Relaxed point defects in BaBi2O6 (P-31m)

Each is one defect in a periodic cell, named by the atoms that it adds and removes. Nearby atoms may have rearranged, and its site needn't be the most stable one. Unless it was free, the lattice is the bulk crystal's, which may come from another functional.

One O vacancy (Ba6Bi12O35, charge +1, atomic moments summing to 0.8 μB), loosely relaxed in r2SCAN+rVV10:
53
Lattice="8.3888 4.8433 0 0 9.6866 0 0 0 11.4407" pbc="T T T"
O 1.709 2.845 1.574
O 4.926 4.849 1.646
O 7.321 6.702 1.603
O 1.714 6.864 1.597
O 7.826 9.694 1.561
O 7.34 12.7 1.62
O 4.523 7.873 1.703
O 4.537 11.508 1.684
Bi 0.009 3.23 2.798
Bi 5.636 6.447 2.839
Bi 0.002 6.463 2.808
Bi 5.633 12.93 2.834
Bi 2.833 1.694 2.962
Bi 2.846 7.971 3.002
O 0.753 4.845 3.944
O 6.358 4.843 4
O 6.664 7.886 3.996
O 6.659 11.495 4.002
O 1.036 1.885 4.08
O 3.899 3.072 4.069
O 3.918 6.599 4.099
O 1.05 7.785 4.104
O 3.411 9.68 4.11
Ba 2.72 4.833 5.795
Ba 0.011 9.691 5.772
Ba 5.651 9.686 5.771
O 1.711 2.961 7.399
O 4.916 4.845 7.359
O 1.714 6.722 7.406
O 7.294 6.714 7.361
O 4.503 7.876 7.403
O 2.12 9.686 7.432
O 7.76 9.687 7.37
O 4.5 11.505 7.401
O 7.298 12.666 7.36
Bi 2.78 1.608 8.627
Bi 5.573 3.224 8.557
Bi 5.568 6.465 8.557
Bi 2.785 8.08 8.628
Bi 8.373 8.065 8.588
Bi 8.368 11.311 8.589
O 1.047 1.859 9.812
O 3.852 3.019 9.78
O 0.619 4.844 9.792
O 6.235 4.844 9.752
O 3.855 6.674 9.789
O 1.046 7.83 9.811
O 6.65 7.807 9.787
O 6.641 11.555 9.785
O 3.406 9.688 9.87
Ba 8.285 4.856 11.345
Ba 2.753 4.85 11.425
Ba 5.654 9.679 11.404

One Ba vacancy (Ba5Bi12O36, charge -1, atomic moments summing to 0.8 μB), loosely relaxed in r2SCAN+rVV10:
53
Lattice="8.3888 4.8433 0 0 9.6866 0 0 0 11.4407" pbc="T T T"
Ba 5.595 9.669 0.006
O 7.29 6.742 1.64
O 2.198 9.683 1.637
O 7.299 12.641 1.635
O 1.783 3.083 1.722
O 4.828 4.84 1.735
O 1.78 6.603 1.736
O 4.525 7.841 1.658
O 7.73 9.692 1.656
O 4.533 11.531 1.655
Bi 5.601 6.459 2.85
Bi 8.387 8.059 2.844
Bi 2.792 11.297 2.849
Bi -0.001 6.462 2.855
Bi 2.799 8.072 2.855
Bi 5.599 12.914 2.855
O 1.065 1.838 4.058
O 3.883 2.958 4.077
O 0.624 4.835 4.074
O 6.262 4.841 4.062
O 3.888 6.72 4.081
O 1.066 7.841 4.064
O 6.667 7.833 4.081
O 3.457 9.687 4.076
O 6.662 11.534 4.078
Ba 2.797 4.844 5.7
Ba 0.001 9.685 5.716
Ba 5.597 9.683 5.733
O 1.731 2.992 7.354
O 4.938 4.839 7.356
O 1.727 6.693 7.352
O 7.327 6.684 7.368
O 4.506 7.806 7.351
O 2.13 9.685 7.369
O 7.771 9.691 7.358
O 4.51 11.568 7.355
O 7.328 12.687 7.371
Bi 0.004 3.221 8.577
Bi 0.006 6.468 8.587
Bi 5.595 6.455 8.577
Bi 2.793 8.068 8.582
Bi 2.794 11.297 8.576
Bi 5.602 12.914 8.583
O 6.613 7.924 9.696
O 3.565 9.686 9.698
O 6.61 11.442 9.71
O 1.093 1.883 9.796
O 3.86 2.996 9.776
O 0.663 4.834 9.775
O 6.196 4.843 9.793
O 3.868 6.686 9.773
O 1.103 7.786 9.79
Ba 2.8 4.858 11.425

One Bi vacancy (Ba6Bi11O36, charge -5), loosely relaxed in r2SCAN+rVV10:
53
Lattice="8.3888 4.8433 0 0 9.6866 0 0 0 11.4407" pbc="T T T"
Ba 0.074 0.384 0.283
Ba 2.431 4.698 0.278
Ba 5.896 9.446 0.287
O 1.735 2.547 1.31
O 6.922 6.892 1.311
O 8.125 9.922 1.294
O 4.793 4.912 1.591
O 4.519 11.417 1.558
O 7.434 12.748 1.556
O 1.916 6.633 1.904
O 4.514 8.04 1.938
O 2.023 9.565 1.894
Bi 5.596 12.914 2.578
Bi 0.004 6.354 2.845
Bi 2.701 1.669 2.856
Bi 5.69 6.509 2.871
Bi 2.799 8.074 3.137
O 3.914 3.155 3.821
O 6.411 4.714 3.805
O 6.482 11.451 3.781
O 0.941 7.925 4.127
O 3.858 6.557 4.152
O 3.555 9.756 4.162
O 1.452 2.076 4.396
O 0.289 5.097 4.406
O 6.648 7.382 4.427
Ba 2.496 4.589 5.435
Ba 8.336 5.235 5.437
Ba 5.954 9.553 5.432
O 7.354 12.726 7.348
O 1.72 2.959 7.388
O 4.88 4.847 7.353
O 1.788 6.627 7.446
O 7.297 6.712 7.399
O 7.765 9.692 7.384
O 4.548 11.485 7.35
O 4.56 7.921 7.453
O 2.052 9.669 7.455
Bi 5.596 12.914 8.527
Bi 0.003 3.228 8.579
Bi 5.558 6.439 8.585
Bi 0.003 6.495 8.572
Bi 2.802 8.069 8.629
Bi 2.829 11.284 8.579
O 3.838 3.075 9.704
O 6.341 4.827 9.709
O 6.607 11.465 9.7
O 1.093 1.874 9.769
O 0.633 4.854 9.759
O 3.84 6.64 9.811
O 6.671 7.808 9.769
O 1.041 7.879 9.805
O 3.511 9.692 9.806

One Bi vacancy (Ba6Bi11O36, charge -4, atomic moments summing to 0.8 μB), loosely relaxed in r2SCAN+rVV10:
53
Lattice="8.3888 4.8433 0 0 9.6866 0 0 0 11.4407" pbc="T T T"
Ba 0.017 0.311 0.229
Ba 2.495 4.768 0.217
Ba 5.904 9.477 0.259
O 6.964 6.885 1.331
O 8.182 9.885 1.283
O 1.661 2.612 1.373
O 4.446 11.467 1.513
O 7.418 12.681 1.545
O 4.817 4.912 1.593
O 1.938 6.643 1.898
O 2.002 9.592 1.899
O 4.553 8.096 1.981
Bi 5.592 12.907 2.586
Bi 0.024 6.33 2.846
Bi 2.726 1.658 2.857
Bi 5.718 6.504 2.866
Bi 2.806 8.08 3.127
O 6.454 11.386 3.733
O 3.882 3.159 3.817
O 6.409 4.689 3.81
O 0.953 7.905 4.121
O 3.909 6.605 4.164
O 3.479 9.792 4.201
O 1.37 2.102 4.341
O 0.321 5.061 4.384
O 6.708 7.346 4.434
Ba 2.539 4.669 5.49
Ba 8.307 5.153 5.495
Ba 5.931 9.521 5.457
O 4.883 4.857 7.346
O 4.542 11.476 7.343
O 7.358 12.725 7.342
O 1.717 2.955 7.378
O 7.306 6.704 7.405
O 7.763 9.69 7.382
O 1.795 6.63 7.461
O 4.558 7.929 7.47
O 2.028 9.668 7.47
Bi 5.591 12.911 8.511
Bi 0.004 3.227 8.58
Bi 5.566 6.441 8.588
Bi 0 6.492 8.571
Bi 2.798 8.078 8.647
Bi 2.825 11.282 8.578
O 3.829 3.091 9.688
O 6.343 4.818 9.697
O 6.597 11.46 9.688
O 1.097 1.881 9.783
O 0.644 4.854 9.753
O 3.845 6.641 9.816
O 6.673 7.813 9.773
O 1.032 7.875 9.814
O 3.517 9.702 9.816

One interstitial O atom (Ba6Bi12O37, charge -2), loosely relaxed in r2SCAN+rVV10:
55
Lattice="8.3888 4.8433 0 0 9.6866 0 0 0 11.4407" pbc="T T T"
Ba 2.764 4.852 0
Ba 5.641 9.68 0.043
O 1.766 3.002 1.701
O 4.919 4.853 1.656
O 1.77 6.696 1.72
O 7.352 6.714 1.659
O 4.542 7.878 1.704
O 7.769 9.695 1.692
O 4.536 11.518 1.694
O 7.371 12.691 1.658
O 1.931 9.689 1.933
Bi 5.626 12.92 2.842
Bi 0.032 3.231 2.9
Bi 0.025 6.471 2.902
Bi 5.619 6.464 2.851
Bi 2.824 8.076 2.944
Bi 2.817 11.312 2.934
O 6.313 4.848 4.034
O 3.917 3.02 4.088
O 0.661 4.851 4.113
O 3.919 6.682 4.105
O 6.681 7.827 4.082
O 3.529 9.697 4.12
O 6.672 11.548 4.081
O 1.113 1.918 4.168
O 1.121 7.769 4.176
Ba 2.836 4.861 5.709
Ba 8.375 4.851 5.725
Ba 5.624 9.69 5.734
O 1.657 3.103 7.32
O 4.975 4.856 7.34
O 1.658 6.611 7.346
O 4.585 7.807 7.33
O 2.174 9.704 7.307
O 4.564 11.603 7.31
O 7.336 6.686 7.385
O 7.636 9.695 7.426
O 7.342 12.705 7.383
Bi 2.77 1.716 8.455
Bi 2.78 7.999 8.481
Bi 5.607 3.255 8.576
Bi 5.603 6.447 8.588
Bi 8.349 8.091 8.593
Bi 8.345 11.299 8.606
O 1.057 1.88 9.748
O 3.841 3.097 9.711
O 0.612 4.843 9.826
O 6.33 4.846 9.775
O 3.862 6.624 9.754
O 1.059 7.804 9.78
O 6.631 7.841 9.8
O 3.535 9.724 9.751
O 6.597 11.521 9.787
O 2.982 9.723 11.078
Ba 0.163 9.706 11.423

One interstitial O atom (Ba6Bi12O37, charge -1, atomic moments summing to 0.8 μB), loosely relaxed in r2SCAN+rVV10:
55
Lattice="8.3888 4.8433 0 0 9.6866 0 0 0 11.4407" pbc="T T T"
Ba 2.771 4.852 0.005
Ba 5.649 9.685 0.046
O 1.764 2.998 1.707
O 4.922 4.852 1.665
O 1.768 6.701 1.719
O 7.352 6.713 1.663
O 4.536 7.873 1.702
O 7.778 9.695 1.691
O 4.533 11.521 1.695
O 7.364 12.685 1.662
O 1.942 9.692 1.926
Bi 5.623 12.919 2.846
Bi 0.031 3.232 2.9
Bi 0.027 6.471 2.901
Bi 5.618 6.468 2.852
Bi 2.823 8.079 2.94
Bi 2.819 11.311 2.934
O 6.3 4.849 4.036
O 3.915 3.016 4.089
O 0.66 4.851 4.109
O 3.917 6.689 4.102
O 6.683 7.827 4.081
O 3.531 9.697 4.114
O 6.677 11.552 4.08
O 1.115 1.918 4.162
O 1.12 7.776 4.167
Ba 2.831 4.857 5.71
Ba 8.369 4.853 5.725
Ba 5.631 9.691 5.73
O 1.666 3.082 7.325
O 1.668 6.629 7.34
O 4.568 7.817 7.339
O 2.17 9.7 7.322
O 4.556 11.585 7.326
O 4.969 4.855 7.353
O 7.327 6.695 7.384
O 7.656 9.696 7.416
O 7.332 12.7 7.383
Bi 2.772 1.709 8.466
Bi 2.779 8.002 8.482
Bi 5.601 3.252 8.583
Bi 5.6 6.452 8.591
Bi 8.352 8.091 8.589
Bi 8.35 11.301 8.596
O 1.062 1.871 9.741
O 3.837 3.077 9.721
O 3.851 6.64 9.749
O 3.538 9.712 9.745
O 0.626 4.848 9.809
O 6.309 4.848 9.781
O 1.064 7.819 9.763
O 6.636 7.844 9.797
O 6.614 11.526 9.786
O 2.982 9.71 11.069
Ba 0.157 9.703 11.428

One interstitial Ba atom (Ba7Bi12O36, charge +2), loosely relaxed in r2SCAN+rVV10:
55
Lattice="8.3888 4.8433 0 0 9.6866 0 0 0 11.4407" pbc="T T T"
Ba 7.938 4.596 0.024
Ba 2.802 5.331 0.02
Ba 6.033 9.433 0.026
Ba 2.785 11.278 0.015
O 5.024 4.743 1.54
O 7.373 6.809 1.546
O 4.407 7.836 1.55
O 7.252 12.516 1.749
O 1.63 6.833 1.755
O 7.906 9.699 1.756
O 1.901 3.066 1.993
O 1.979 9.792 2.004
O 4.501 11.359 1.991
Bi 5.592 6.461 2.689
Bi 0.032 3.218 2.965
Bi 2.794 8.094 2.964
Bi 5.579 12.895 2.96
Bi 0 6.456 3.058
Bi 2.797 1.616 3.355
O 6.288 4.914 3.934
O 3.908 6.619 3.936
O 6.588 7.827 3.94
O 0.965 1.845 4.302
O 3.919 3.088 4.294
O 0.53 4.809 4.273
O 1.169 7.731 4.273
O 3.522 9.597 4.29
O 6.699 11.667 4.272
Ba 8.155 4.718 5.754
Ba 2.805 5.105 5.751
Ba 5.814 9.548 5.753
O 1.671 3.094 7.186
O 5.081 4.81 7.227
O 7.269 6.84 7.224
O 4.421 7.723 7.216
O 2.086 9.591 7.174
O 4.631 11.541 7.184
O 1.678 6.622 7.56
O 7.679 9.762 7.568
O 7.407 12.691 7.57
Bi 2.791 1.615 8.116
Bi 5.585 6.46 8.448
Bi 0.019 3.212 8.531
Bi 5.567 3.217 8.535
Bi 2.8 8.097 8.523
Bi 8.383 11.304 8.812
O 1.085 1.654 9.477
O 3.686 3.061 9.486
O 3.61 9.799 9.47
O 3.961 6.848 9.75
O 6.046 4.857 9.756
O 6.744 7.664 9.752
O 1.194 7.828 9.947
O 0.59 4.742 9.951
O 6.603 11.645 9.954

One interstitial Bi atom (Ba6Bi13O36, charge +5), loosely relaxed in r2SCAN+rVV10:
55
Lattice="8.3888 4.8433 0 0 9.6866 0 0 0 11.4407" pbc="T T T"
Ba 2.782 5.229 0.004
Ba 6.02 9.486 0.018
Bi 2.816 11.265 0.008
Ba 8.03 14.299 0.01
O 1.926 2.877 1.512
O 5.03 4.783 1.528
O 1.617 6.916 1.542
O 8.085 9.66 1.537
O 2.145 9.846 1.515
O 4.392 11.402 1.505
O 7.207 12.387 1.514
O 7.356 6.751 1.556
O 4.509 7.818 1.566
Bi 5.617 6.433 2.771
Bi 2.831 8.01 2.805
Bi 8.382 8.068 2.823
Bi 5.653 12.905 2.779
Bi 0.027 6.441 2.863
Bi 2.823 11.275 3.079
O 6.354 4.821 3.918
O 3.863 6.588 3.933
O 3.958 3.006 4.021
O 0.704 4.804 4.03
O 6.647 7.839 3.962
O 1.093 7.873 4.003
O 3.471 9.593 4.048
O 6.627 11.47 3.982
O 1.048 1.879 4.054
Ba 2.806 4.921 5.729
Ba 5.714 9.616 5.727
Ba 8.313 14.466 5.726
O 1.677 3.007 7.427
O 4.894 4.809 7.442
O 7.369 6.652 7.448
O 2.148 9.6 7.424
O 4.579 11.571 7.401
O 1.765 6.626 7.495
O 4.553 7.907 7.473
O 7.708 9.676 7.483
O 7.365 12.7 7.475
Bi 2.806 11.281 8.382
Bi 0.01 6.445 8.649
Bi 5.597 6.442 8.595
Bi 8.364 8.072 8.649
Bi 5.642 12.919 8.63
Bi 2.808 8.015 8.655
O 3.712 2.881 9.95
O 0.585 4.794 9.902
O 6.004 4.822 9.899
O 3.991 6.868 9.903
O 6.8 7.581 9.915
O 1.132 7.788 9.89
O 3.486 9.845 9.945
O 6.662 11.579 9.872
O 1.239 1.723 9.957

O in place of one Ba atom (Ba5Bi12O37, charge +2), loosely relaxed in r2SCAN+rVV10:
54
Lattice="8.3888 4.8433 0 0 9.6866 0 0 0 11.4407" pbc="T T T"
Ba 5.616 9.684 0.028
O 7.764 6.54 0.736
O 1.74 2.951 1.587
O 4.915 4.83 1.609
O 7.804 9.632 1.649
O 2.183 9.669 1.615
O 4.52 11.524 1.568
O 7.317 12.608 1.574
O 4.542 7.786 1.699
O 1.819 6.53 1.818
Bi 2.843 11.26 2.8
Bi 5.617 12.861 2.759
Bi 0.185 3.338 2.91
Bi 5.38 6.347 2.935
Bi 2.747 8.093 2.868
Bi 8.371 11.346 2.852
O 6.742 7.688 3.76
O 3.844 3.051 3.931
O 6.269 4.808 4.004
O 1.006 7.915 4.039
O 6.615 11.486 4.023
O 1.114 1.875 4.054
O 3.467 9.688 4.069
O 0.607 4.907 4.156
O 3.806 6.744 4.188
Ba 8.382 4.862 5.727
Ba 5.616 9.595 5.662
Ba 2.768 4.756 5.787
O 7.775 9.754 7.293
O 4.571 11.58 7.273
O 4.911 4.838 7.373
O 1.765 6.648 7.42
O 7.261 6.739 7.374
O 7.376 12.762 7.407
O 4.535 7.888 7.495
O 2.102 9.651 7.452
O 1.652 2.857 7.655
Bi 8.22 8.178 8.53
Bi 2.982 11.196 8.517
Bi 5.539 6.412 8.631
Bi 0.008 6.51 8.594
Bi 5.639 12.939 8.58
Bi 2.773 8.015 8.681
O 6.566 11.38 9.639
O 3.835 2.948 9.744
O 0.578 4.796 9.789
O 6.22 4.832 9.817
O 6.656 7.782 9.84
O 3.471 9.674 9.828
O 3.879 6.693 9.879
O 1.082 7.749 9.88
O 0.778 1.721 10.512
O 0.085 1.017 11.355
Ba 2.76 4.868 11.398

O in place of one Ba atom (Ba5Bi12O37, charge +4, atomic moments summing to 1.6 μB), loosely relaxed in r2SCAN+rVV10:
54
Lattice="8.3888 4.8433 0 0 9.6866 0 0 0 11.4407" pbc="T T T"
Ba 5.626 9.635 0.094
O 0.259 1.987 0.619
O 1.421 2.728 1.417
O 4.365 11.584 1.401
O 4.959 4.918 1.512
O 7.253 12.498 1.451
O 2.152 9.569 1.627
O 4.541 7.818 1.83
O 7.77 9.546 1.754
O 1.769 6.474 1.872
Bi 5.539 12.873 2.593
Bi 2.825 11.166 2.759
Bi 2.694 8.033 2.943
Bi 8.294 11.365 2.853
Bi 5.339 6.32 3.007
Bi 0.089 3.37 3.131
O 3.677 3.148 3.696
O 6.464 11.483 3.908
O 1.138 1.878 4.042
O 6.188 4.713 3.979
O 6.714 7.578 3.967
O 0.912 7.918 4.052
O 3.397 9.677 4.108
O 3.741 6.689 4.241
O 0.528 4.984 4.279
Ba 8.337 4.87 5.708
Ba 5.591 9.651 5.657
Ba 2.805 4.69 5.794
O 7.732 9.682 7.345
O 4.479 11.581 7.277
O 4.984 4.85 7.424
O 4.516 7.851 7.398
O 7.331 6.624 7.464
O 2.021 9.664 7.534
O 7.397 12.788 7.514
O 1.665 2.932 7.555
O 1.742 6.636 7.654
Bi 5.569 12.868 8.544
Bi 5.569 6.482 8.592
Bi 8.283 8.099 8.606
Bi 8.273 11.246 8.637
Bi 2.868 11.266 8.593
Bi 2.872 8.113 8.665
O 3.845 3.063 9.729
O 6.508 11.42 9.724
O 3.906 6.685 9.841
O 6.621 7.802 9.831
O 3.532 9.719 9.834
O 0.502 4.811 9.864
O 1.187 7.58 9.913
O 1.153 1.998 9.997
O 6.226 4.806 9.976
O 0.757 1.179 11.145
Ba 2.693 4.888 11.414

O in place of one Ba atom (Ba5Bi12O37, charge -2), loosely relaxed in r2SCAN+rVV10:
54
Lattice="8.3888 4.8433 0 0 9.6866 0 0 0 11.4407" pbc="T T T"
Ba 5.589 9.676 0.011
O 7.304 6.737 1.637
O 2.191 9.683 1.649
O 7.736 9.691 1.642
O 7.314 12.654 1.647
O 1.798 3.093 1.735
O 4.829 4.845 1.732
O 1.8 6.595 1.744
O 4.536 7.844 1.66
O 4.539 11.53 1.653
Bi 0 3.223 2.838
Bi 0.001 6.468 2.841
Bi 5.613 6.459 2.847
Bi 2.805 11.292 2.848
Bi 5.611 12.915 2.842
Bi 2.804 8.082 2.858
O 1.077 1.854 4.062
O 3.896 2.959 4.072
O 0.613 4.844 4.071
O 6.263 4.842 4.063
O 3.897 6.724 4.077
O 1.077 7.832 4.07
O 6.673 7.83 4.086
O 3.463 9.689 4.094
O 6.67 11.544 4.084
Ba 2.777 4.842 5.676
Ba 0.013 9.684 5.695
Ba 5.626 9.692 5.717
O 1.751 2.992 7.341
O 1.747 6.696 7.339
O 4.483 7.863 7.336
O 7.808 9.688 7.334
O 4.915 4.841 7.363
O 7.359 6.689 7.351
O 2.083 9.686 7.394
O 4.488 11.511 7.356
O 7.361 12.691 7.372
Bi 5.574 6.519 8.519
Bi 5.572 12.857 8.545
Bi 2.764 1.607 8.599
Bi 0.031 3.227 8.573
Bi 0.032 6.454 8.58
Bi 2.767 8.077 8.591
O 6.62 7.987 9.659
O 3.562 9.683 9.703
O 6.63 11.391 9.683
O 1.073 1.88 9.79
O 3.837 2.983 9.785
O 0.715 4.835 9.757
O 3.852 6.704 9.772
O 1.102 7.767 9.809
O 6.047 4.859 10.057
O 7.242 4.864 10.65
Ba 2.8 4.858 11.423

O in place of one Ba atom (Ba5Bi12O37, charge -4), loosely relaxed in r2SCAN+rVV10:
54
Lattice="8.3888 4.8433 0 0 9.6866 0 0 0 11.4407" pbc="T T T"
Ba 5.681 9.539 0.01
O 7.113 7.204 0.298
O 7.418 6.641 1.527
O 4.492 7.798 1.621
O 1.761 6.602 1.689
O 2.132 9.676 1.658
O 7.75 9.684 1.671
O 4.595 11.384 1.71
O 7.315 12.666 1.679
O 1.9 3.082 1.774
O 4.772 4.706 1.767
Bi 0 6.465 2.847
Bi 2.79 8.061 2.82
Bi 0.083 3.24 2.939
Bi 5.562 6.39 2.912
Bi 2.827 11.232 2.866
Bi 5.612 12.829 2.883
O 1.06 7.857 4.037
O 1.136 1.773 4.124
O 3.913 2.854 4.137
O 0.723 4.892 4.097
O 3.804 6.688 4.084
O 6.73 7.774 4.149
O 3.505 9.62 4.086
O 6.684 11.446 4.112
O 6.221 4.715 4.156
Ba 2.861 4.803 5.703
Ba 0.018 9.618 5.703
Ba 5.598 9.636 5.749
O 1.788 2.955 7.32
O 4.968 4.762 7.329
O 7.377 6.6 7.322
O 1.743 6.66 7.311
O 4.487 7.686 7.255
O 2.163 9.644 7.349
O 7.858 9.654 7.273
O 4.554 11.505 7.392
O 7.35 12.646 7.37
Bi 0.037 3.174 8.517
Bi 5.624 6.401 8.519
Bi 0.037 6.412 8.564
Bi 2.822 8.016 8.553
Bi 2.809 11.255 8.594
Bi 5.634 12.875 8.613
O 6.522 8.076 9.413
O 1.073 1.824 9.75
O 0.696 4.775 9.747
O 3.903 6.622 9.738
O 3.597 9.627 9.698
O 6.651 11.396 9.724
O 3.876 2.974 9.789
O 6.261 4.83 9.761
O 1.149 7.707 9.785
Ba 2.802 4.843 11.429

O in place of one Ba atom (Ba5Bi12O37, charge +3, atomic moments summing to 0.8 μB), loosely relaxed in r2SCAN+rVV10:
54
Lattice="8.3888 4.8433 0 0 9.6866 0 0 0 11.4407" pbc="T T T"
Ba 5.583 9.667 0.035
O 0.235 1.979 0.596
O 1.424 2.728 1.447
O 4.38 11.588 1.449
O 7.245 12.521 1.489
O 4.976 4.914 1.565
O 2.164 9.582 1.621
O 4.536 7.804 1.817
O 7.743 9.553 1.757
O 1.775 6.463 1.865
Bi 5.543 12.873 2.653
Bi 2.818 11.168 2.78
Bi 2.694 8.036 2.928
Bi 8.3 11.362 2.851
Bi 5.327 6.331 3.038
Bi 0.088 3.364 3.117
O 3.674 3.141 3.74
O 6.485 11.48 3.944
O 1.114 1.859 4.048
O 6.18 4.727 4.024
O 6.706 7.6 3.971
O 0.908 7.941 4.032
O 3.424 9.669 4.1
O 0.542 4.974 4.261
O 3.723 6.7 4.254
Ba 5.595 9.658 5.728
Ba 8.287 4.87 5.76
Ba 2.797 4.71 5.859
O 7.748 9.679 7.328
O 4.547 11.596 7.331
O 4.986 4.833 7.355
O 7.293 6.692 7.431
O 4.564 7.816 7.41
O 1.715 6.674 7.484
O 2.027 9.682 7.475
O 7.4 12.772 7.491
O 1.67 2.918 7.568
Bi 5.614 3.261 8.638
Bi 2.847 8.075 8.559
Bi 8.267 8.102 8.601
Bi 2.903 11.254 8.575
Bi 8.321 11.264 8.58
Bi 5.566 6.401 8.651
O 6.584 11.421 9.726
O 3.848 2.951 9.793
O 0.593 4.833 9.812
O 3.779 6.689 9.807
O 6.603 7.83 9.831
O 3.513 9.657 9.768
O 6.132 4.834 9.889
O 1.128 1.958 9.981
O 1.172 7.642 10.009
O 0.718 1.184 11.143
Ba 2.808 4.831 11.4

O in place of one Ba atom (Ba5Bi12O37, charge +1, atomic moments summing to 0.9 μB), loosely relaxed in r2SCAN+rVV10:
54
Lattice="8.3888 4.8433 0 0 9.6866 0 0 0 11.4407" pbc="T T T"
Ba 5.611 9.687 0.034
O 7.801 6.832 0.706
O 4.895 4.768 1.641
O 2.249 9.661 1.636
O 7.842 9.655 1.589
O 7.344 12.614 1.626
O 1.943 3.044 1.674
O 4.543 7.755 1.659
O 4.59 11.462 1.66
O 1.838 6.537 1.806
Bi 0.196 3.272 2.759
Bi 5.65 12.84 2.825
Bi 5.422 6.334 2.884
Bi 0.017 6.467 2.86
Bi 2.775 8.073 2.883
Bi 2.884 11.238 2.858
O 6.749 7.719 3.663
O 1.066 1.801 3.966
O 3.911 2.975 4.041
O 6.316 4.822 3.995
O 0.615 4.814 4.083
O 1.05 7.855 4.072
O 3.486 9.647 4.12
O 6.676 11.473 4.073
O 3.848 6.701 4.153
Ba 5.654 9.606 5.715
Ba 8.387 14.511 5.735
Ba 2.706 4.743 5.78
O 4.882 4.808 7.332
O 4.488 11.54 7.343
O 1.699 6.661 7.379
O 7.304 6.69 7.426
O 4.465 7.835 7.4
O 7.779 9.678 7.354
O 7.311 12.7 7.37
O 2.032 9.689 7.49
O 1.654 2.914 7.722
Bi 5.591 3.227 8.571
Bi 5.514 6.409 8.569
Bi 2.738 8.019 8.628
Bi 2.899 11.203 8.628
Bi 8.351 11.325 8.592
Bi 8.214 8.121 8.671
O 6.536 11.391 9.657
O 3.835 2.937 9.814
O 0.532 4.839 9.848
O 6.162 4.83 9.784
O 3.818 6.646 9.787
O 1.049 7.766 9.833
O 6.471 7.879 9.758
O 3.481 9.624 9.827
O 0.853 2.017 10.394
O 0.141 1.262 11.309
Ba 2.753 4.88 11.382

O in place of one Ba atom (Ba5Bi12O37, charge +5, atomic moments summing to 0.9 μB), loosely relaxed in r2SCAN+rVV10:
54
Lattice="8.3888 4.8433 0 0 9.6866 0 0 0 11.4407" pbc="T T T"
Ba 5.716 9.594 0.074
O 0.267 1.993 0.613
O 1.422 2.703 1.396
O 5.03 4.93 1.423
O 4.372 11.545 1.4
O 7.163 12.272 1.471
O 2.069 9.514 1.648
O 4.52 7.801 1.789
O 7.89 9.558 1.78
O 1.796 6.472 1.919
Bi 5.396 3.234 2.591
Bi 2.779 11.129 2.713
Bi 5.357 6.328 2.96
Bi 0.008 6.447 2.969
Bi 2.728 8.042 2.971
Bi 0.108 3.312 3.14
O 3.541 3.19 3.626
O 6.425 11.428 3.702
O 6.184 4.679 3.929
O 6.696 7.587 3.923
O 1.097 1.778 4.014
O 0.938 7.881 4.128
O 3.443 9.7 4.083
O 3.781 6.679 4.228
O 0.467 4.902 4.374
Ba 5.607 9.594 5.723
Ba 8.325 4.888 5.787
Ba 2.78 4.772 5.883
O 7.243 6.838 7.275
O 4.489 11.547 7.323
O 4.998 4.839 7.387
O 4.44 7.847 7.371
O 7.754 9.786 7.359
O 1.669 2.935 7.552
O 1.965 9.666 7.626
O 7.404 12.842 7.589
O 1.761 6.613 7.755
Bi 5.579 6.495 8.518
Bi 8.273 8.145 8.56
Bi 2.855 11.276 8.633
Bi 5.545 12.88 8.574
Bi 2.871 8.123 8.729
Bi 8.277 11.303 8.712
O 3.82 3.103 9.747
O 6.542 4.833 9.698
O 3.974 6.695 9.845
O 6.621 7.794 9.772
O 6.502 11.478 9.793
O 0.406 4.814 9.915
O 3.564 9.738 9.867
O 1.13 2.042 9.993
O 1.25 7.522 10.048
O 0.747 1.211 11.108
Ba 2.642 4.948 11.354

O in place of one Ba atom (Ba5Bi12O37, charge -1, atomic moments summing to 0.8 μB), loosely relaxed in r2SCAN+rVV10:
54
Lattice="8.3888 4.8433 0 0 9.6866 0 0 0 11.4407" pbc="T T T"
Ba 2.775 4.858 0.027
Ba 5.574 9.673 0.064
O 7.291 6.744 1.632
O 4.517 7.826 1.65
O 2.191 9.682 1.633
O 4.524 11.543 1.641
O 7.306 12.648 1.647
O 1.783 3.094 1.732
O 4.85 4.843 1.7
O 1.786 6.591 1.749
O 7.724 9.691 1.658
Bi 5.606 6.456 2.844
Bi 8.381 8.063 2.846
Bi 2.791 11.288 2.839
Bi 5.605 12.914 2.84
Bi 2.791 8.086 2.853
Bi 8.382 11.312 2.855
O 1.071 1.85 4.06
O 3.886 2.955 4.062
O 0.603 4.841 4.085
O 6.222 4.841 4.076
O 3.89 6.731 4.072
O 1.074 7.831 4.075
O 6.671 7.812 4.094
O 3.457 9.69 4.085
O 6.667 11.558 4.096
Ba -0.001 -0.001 5.648
Ba 2.804 4.845 5.646
Ba 5.625 9.687 5.661
O 4.452 7.843 7.294
O 4.466 11.531 7.311
O 1.736 3.011 7.351
O 1.728 6.676 7.358
O 7.346 6.661 7.392
O 2.045 9.686 7.393
O 7.754 9.689 7.393
O 7.354 12.725 7.426
O 4.956 4.839 7.497
Bi 5.576 6.583 8.508
Bi 5.579 12.794 8.536
Bi 2.755 1.602 8.573
Bi 0.033 3.229 8.598
Bi 0.033 6.448 8.613
Bi 2.752 8.084 8.573
O 3.89 6.693 9.749
O 6.614 7.957 9.698
O 3.602 9.686 9.655
O 6.62 11.421 9.726
O 1.092 1.882 9.803
O 3.877 3.001 9.755
O 0.679 4.832 9.804
O 1.117 7.763 9.83
O 6.246 4.859 9.899
O 7.359 4.883 10.587
